Relaxed structures: Ag(111) on HfO2(100) (polar orthorhombic hafnia structure)

The metal film is strained to fit the substrate, and the learned potential PET-MAD placed it. DFT then relaxed the substrate's upper half and the film's two nearest planes, with the rest of the film rigid.

The substrate's slab alone (24 Hf and 48 O atoms), relaxed in r2SCAN+rVV10:
72
Lattice="0 5.0449 0 -15.0538 0 0 0 0 30.2345" pbc="T T F"
O -15.025 1.264 5.5
O -10.007 1.264 5.5
O -4.989 1.264 5.5
O -12.582 3.974 5.725
O -7.564 3.974 5.725
O -2.546 3.974 5.725
Hf -13.848 2.541 6.446
Hf -8.83 2.541 6.446
Hf -3.812 2.541 6.446
Hf -11.243 0.1 6.627
Hf -6.225 0.1 6.627
Hf -1.207 0.1 6.627
O -12.309 1.667 7.285
O -7.291 1.667 7.285
O -2.273 1.667 7.285
O -14.933 3.818 7.59
O -9.915 3.818 7.59
O -4.897 3.818 7.59
O -14.923 1.307 8.073
O -9.905 1.307 8.073
O -4.887 1.307 8.073
O -12.265 4.288 8.456
O -7.247 4.288 8.456
O -2.229 4.288 8.456
Hf -11.24 2.564 9.026
Hf -6.222 2.564 9.026
Hf -1.204 2.564 9.026
Hf -13.9 0.035 9.335
Hf -8.882 0.035 9.335
Hf -3.864 0.035 9.335
O -12.907 1.829 9.875
O -7.889 1.829 9.875
O -2.871 1.829 9.875
O -10.24 3.781 10.414
O -5.222 3.781 10.414
O -0.204 3.781 10.414
O -10.24 1.259 10.576
O -5.222 1.259 10.576
O -0.204 1.259 10.576
O -12.891 4.322 11.085
O -7.873 4.322 11.085
O -2.855 4.322 11.085
Hf -13.898 2.553 11.652
Hf -8.88 2.553 11.652
Hf -3.862 2.553 11.652
Hf -11.242 0.032 11.956
Hf -6.224 0.032 11.956
Hf -1.206 0.032 11.956
O -12.271 1.749 12.531
O -7.253 1.749 12.531
O -2.235 1.749 12.531
O -14.921 3.827 12.91
O -9.903 3.827 12.91
O -4.885 3.827 12.91
O -14.935 1.291 13.398
O -9.917 1.291 13.398
O -4.899 1.291 13.398
O -12.313 4.177 13.69
O -7.295 4.177 13.69
O -2.277 4.177 13.69
Hf -11.244 2.615 14.357
Hf -6.226 2.615 14.357
Hf -1.208 2.615 14.357
Hf -13.848 0.012 14.536
Hf -8.83 0.012 14.536
Hf -3.812 0.012 14.536
O -12.579 1.442 15.259
O -7.561 1.442 15.259
O -2.543 1.442 15.259
O -15.026 3.782 15.482
O -10.009 3.782 15.482
O -4.991 3.782 15.482

The strained film alone (40 Ag atoms), relaxed in r2SCAN+rVV10:
40
Lattice="0 5.0449 0 -15.0538 0 0 0 0 30.2345" pbc="T T F"
Ag -14.691 0.234 17.703
Ag -11.68 0.234 17.703
Ag -8.669 0.234 17.703
Ag -5.658 0.234 17.703
Ag -2.648 0.234 17.703
Ag -13.185 2.756 17.703
Ag -10.175 2.756 17.703
Ag -7.164 2.756 17.703
Ag -4.153 2.756 17.703
Ag -1.142 2.756 17.703
Ag -14.69 1.951 19.991
Ag -11.679 1.951 19.991
Ag -8.668 1.951 19.991
Ag -5.658 1.951 19.991
Ag -2.647 1.951 19.991
Ag -13.184 4.473 19.991
Ag -10.174 4.473 19.991
Ag -7.163 4.473 19.991
Ag -4.152 4.473 19.991
Ag -1.142 4.473 19.991
Ag -13.182 1.159 22.284
Ag -10.171 1.159 22.284
Ag -7.16 1.159 22.284
Ag -4.15 1.159 22.284
Ag -1.139 1.159 22.284
Ag -14.687 3.681 22.284
Ag -11.677 3.681 22.284
Ag -8.666 3.681 22.284
Ag -5.655 3.681 22.284
Ag -2.644 3.681 22.284
Ag -14.687 0.318 24.637
Ag -11.677 0.318 24.637
Ag -8.666 0.318 24.637
Ag -5.655 0.318 24.637
Ag -2.644 0.318 24.637
Ag -13.182 2.84 24.637
Ag -10.171 2.84 24.637
Ag -7.16 2.84 24.637
Ag -4.15 2.84 24.637
Ag -1.139 2.84 24.637
